Relaxed point defects in InAsS4 (I-4)

Each is one defect in a periodic cell, named by the atoms that it adds and removes. Nearby atoms may have rearranged, and its site needn't be the most stable one. Unless it was free, the lattice is the bulk crystal's, which may come from another functional.

Br in place of one S atom (As8BrIn8S31, charge +1), relaxed in r2SCAN+rVV10:
48
Lattice="-11.4067 0 0 0 -11.4067 0 -5.7033 -5.7033 9.3296" pbc="T T T"
In -5.721 -11.4 0.034
In -5.701 -5.704 0.019
S -10.022 -7.411 1.132
S -7.101 -3.995 1.145
S -1.425 -4.008 1.144
S -1.451 -9.823 1.186
S -7.13 -9.686 1.165
S -4.268 -7.366 1.2
S -9.98 -1.646 1.18
S -4.272 -1.645 1.19
As -11.548 -8.468 2.203
As -5.693 -8.547 2.336
As -11.405 -2.845 2.31
As -5.683 -2.841 2.328
S -10.217 -4.272 3.441
S -12.576 -12.844 3.48
S -6.872 -12.836 3.48
S -4.556 -9.981 3.514
S -12.609 -7.155 3.508
S -6.85 -7.092 3.485
S -4.527 -4.26 3.5
Br -10.123 -9.988 3.554
In -8.554 -2.849 4.619
In -2.905 -8.582 4.72
In -14.25 -2.848 4.66
In -8.304 -8.425 4.946
S -9.974 -12.601 5.83
S -4.244 -12.544 5.809
S -4.261 -6.817 5.805
S -12.809 -4.502 5.84
S -7.155 -4.51 5.838
S -7.079 -10.325 5.868
S -12.819 -10.178 5.889
S -9.978 -6.876 5.853
As -8.557 -11.462 7.018
As -14.231 -11.408 6.999
As -14.225 -5.683 6.985
As -8.581 -5.647 7.011
S -15.416 -15.673 8.139
S -7.399 -7.106 8.119
S -9.732 -15.666 8.209
S -7.347 -12.864 8.154
S -13.077 -12.826 8.172
S -15.396 -9.995 8.178
S -9.703 -10.021 8.161
S -13.074 -7.107 8.152
In -5.665 -5.733 9.242
In -5.719 -11.367 9.283

Br in place of one S atom (As8BrIn8S31, charge -1), loosely relaxed in r2SCAN+rVV10:
48
Lattice="-11.4067 0 0 0 -11.4067 0 -5.7033 -5.7033 9.3296" pbc="T T T"
In -0.104 -11.286 0.072
In -11.323 -5.8 0.218
S -7.044 -9.62 0.917
S -1.513 -9.617 1.118
S -4.277 -7.343 1.08
S -7.093 -4.005 1.121
S -10.048 -1.637 1.103
S -1.388 -3.976 1.155
S -4.265 -1.643 1.157
S -10.08 -7.419 1.518
As -5.673 -8.546 2.22
As -5.671 -2.853 2.302
As -11.415 -2.791 2.329
As -11.625 -8.581 2.704
S -13.028 -6.951 3.315
S -6.886 -12.824 3.394
Br -9.291 -10.558 3.41
S -6.818 -7.158 3.443
S -12.563 -12.77 3.511
S -4.585 -9.962 3.454
S -10.234 -4.191 3.505
S -4.487 -4.243 3.478
In -14.247 -14.197 4.663
In -8.529 -14.196 4.66
In -3.003 -8.428 4.654
In -8.274 -8.681 4.759
S -9.885 -7.024 5.693
S -7.139 -4.554 5.734
S -4.288 -12.512 5.777
S -12.941 -10.101 5.813
S -4.402 -6.814 5.925
S -12.898 -4.496 5.855
S -9.868 -12.646 6.04
S -6.922 -10.216 6.167
As -8.552 -5.752 6.887
As -14.295 -11.347 6.983
As -14.332 -5.653 7.02
As -8.434 -11.426 7.147
S -9.796 -15.753 7.958
S -13.097 -12.808 8.055
S -13.126 -7.108 8.118
S -7.374 -7.087 8.12
S -15.466 -15.641 8.205
S -9.717 -9.988 8.169
S -7.338 -12.866 8.346
S -15.43 -10.018 8.257
In -11.431 -11.416 9.254
In -11.396 -5.737 9.252

Br in place of one S atom (As8BrIn8S31, atomic moments summing to 0.7 μB), relaxed in r2SCAN+rVV10:
48
Lattice="-11.4067 0 0 0 -11.4067 0 -5.7033 -5.7033 9.3296" pbc="T T T"
In -11.365 -5.697 0.081
S -7.094 -9.651 1.046
S -1.531 -9.736 1.064
S -7.105 -3.983 1.132
S -4.26 -7.356 1.15
S -1.418 -3.987 1.17
S -10.015 -1.633 1.155
S -4.274 -1.619 1.19
S -10.052 -7.399 1.286
As -5.679 -8.55 2.278
As -11.414 -2.81 2.331
As -5.699 -2.813 2.315
As -11.594 -8.544 2.361
S -6.917 -12.813 3.444
S -12.822 -7.058 3.4
S -12.573 -12.804 3.509
Br -9.661 -10.303 3.502
S -4.57 -9.975 3.488
S -6.823 -7.138 3.478
S -10.228 -4.228 3.477
S -4.537 -4.216 3.506
In -14.255 -14.215 4.675
In -8.538 -14.245 4.66
In -2.95 -8.514 4.684
In -8.291 -8.578 4.851
S -4.262 -12.518 5.818
S -9.934 -6.967 5.763
S -4.328 -6.797 5.835
S -7.134 -4.559 5.786
S -12.857 -10.122 5.852
S -12.853 -4.484 5.862
S -9.921 -12.678 5.997
S -6.975 -10.298 6.035
As -8.564 -5.728 6.935
As -14.244 -11.36 6.99
As -14.28 -5.666 6.996
As -8.492 -11.456 7.089
S -9.767 -15.727 8.058
S -13.072 -12.795 8.122
S -13.104 -7.104 8.133
S -7.388 -7.129 8.106
S -15.444 -15.666 8.178
S -15.399 -9.984 8.213
S -9.704 -10.004 8.164
S -7.341 -12.849 8.282
In -5.747 -17.085 9.3
In -11.402 -11.396 9.322
In -11.417 -5.707 9.297
